Relaxed structures: I4/mmm Ba4Sb2O(001) on Cmc21 Ge2ON2(110)

1 cell of Ba4Sb2O(001) on 1 of Ge2ON2(110), with [100] along [001]; the film is strained by +4.1% and −2.7% in the plane and −0.2% along its normal. The learned potential PET-MAD placed the film on the substrate, for up to three pairs of terminations. DFT then relaxed up to 6 Å on each side of the interface, with the rest of the substrate held and the rest of the film rigid, and the same atoms of each slab alone.

The interface (12 Ba, 16 Ge, 16 N, 11 O and 6 Sb atoms), relaxed in r2SCAN+rVV10:
61
Lattice="5.1091 0 0 0 5.4668 0 0 0 57.6" pbc="T T F"
N 0.735 2.428 6.74
Ge 2.362 2.766 7.167
O 3.079 4.341 7.177
N 3.353 1.556 8.014
Ge 0.048 1.735 8.245
Ge 2.573 5.447 8.491
N 0.78 0.107 8.748
O 0.376 2.779 9.661
Ge 0.019 4.463 9.998
N 3.333 4.806 10.018
N 0.777 4.809 11.627
Ge 2.571 5.132 11.653
O 3.016 1.32 12.059
N 3.332 4.025 12.898
Ge 0.016 4.192 13.175
Ge 2.571 2.423 13.358
N 0.777 2.591 13.634
O 0.462 5.295 14.473
Ge 0.016 1.484 14.879
N 3.332 1.806 14.905
N 0.777 1.789 16.517
Ge 2.571 2.111 16.543
O 3.016 3.766 16.948
N 3.332 1.004 17.787
Ge 0.016 1.171 18.063
Ge 2.571 4.87 18.247
N 0.777 5.037 18.523
O 0.462 2.275 19.362
Ge 0.016 3.93 19.768
N 3.33 4.238 19.793
N 0.772 4.28 21.399
Ge 2.568 4.627 21.409
O 2.888 0.872 21.655
N 3.298 3.571 22.749
Ge 0.021 3.683 22.943
Ge 2.585 1.847 23.101
N 0.793 2.115 23.451
O 0.397 4.786 24.319
N 3.278 1.259 24.633
Ge 5.065 1.091 24.775
Ba 2.688 4.14 25.692
Sb 0.536 1.34 27.259
Ba 0.422 4.075 29.623
Ba 2.997 1.343 29.762
O 2.975 4.071 30.087
Sb 0.428 1.338 32.112
Ba 2.982 4.071 32.711
Ba 0.428 1.338 35.603
Sb 2.982 4.071 36.202
O 0.428 1.338 38.704
Ba 2.982 1.338 38.704
Ba 0.428 4.071 38.704
Sb 2.982 4.071 41.207
Ba 0.428 1.338 41.805
Ba 2.982 4.071 44.698
Sb 0.428 1.338 45.296
Ba 0.426 4.073 47.881
Ba 2.978 1.34 47.964
O 2.984 4.077 48.284
Sb 0.425 1.342 50.339
Ba 2.982 4.074 50.896

The strained slab of I4/mmm Ba4Sb2O(001) alone (12 Ba, 3 O and 6 Sb atoms), relaxed in r2SCAN+rVV10:
21
Lattice="5.1091 0 0 0 5.4668 0 0 0 38.4" pbc="T T F"
Ba 2.996 4.102 7.026
Sb 0.443 1.367 7.546
O 2.997 4.103 9.632
Ba 2.997 1.366 9.933
Ba 0.442 4.102 10.016
Sb 0.443 1.366 12.611
Ba 2.997 4.1 13.21
Ba 0.443 1.366 16.102
Sb 2.997 4.1 16.701
O 0.443 1.366 19.203
Ba 2.997 1.366 19.203
Ba 0.443 4.1 19.203
Sb 2.997 4.1 21.706
Ba 0.443 1.366 22.304
Ba 2.997 4.1 25.197
Sb 0.443 1.366 25.795
Ba 0.441 4.102 28.38
Ba 2.992 1.368 28.463
O 2.999 4.105 28.783
Sb 0.44 1.37 30.838
Ba 2.997 4.102 31.395
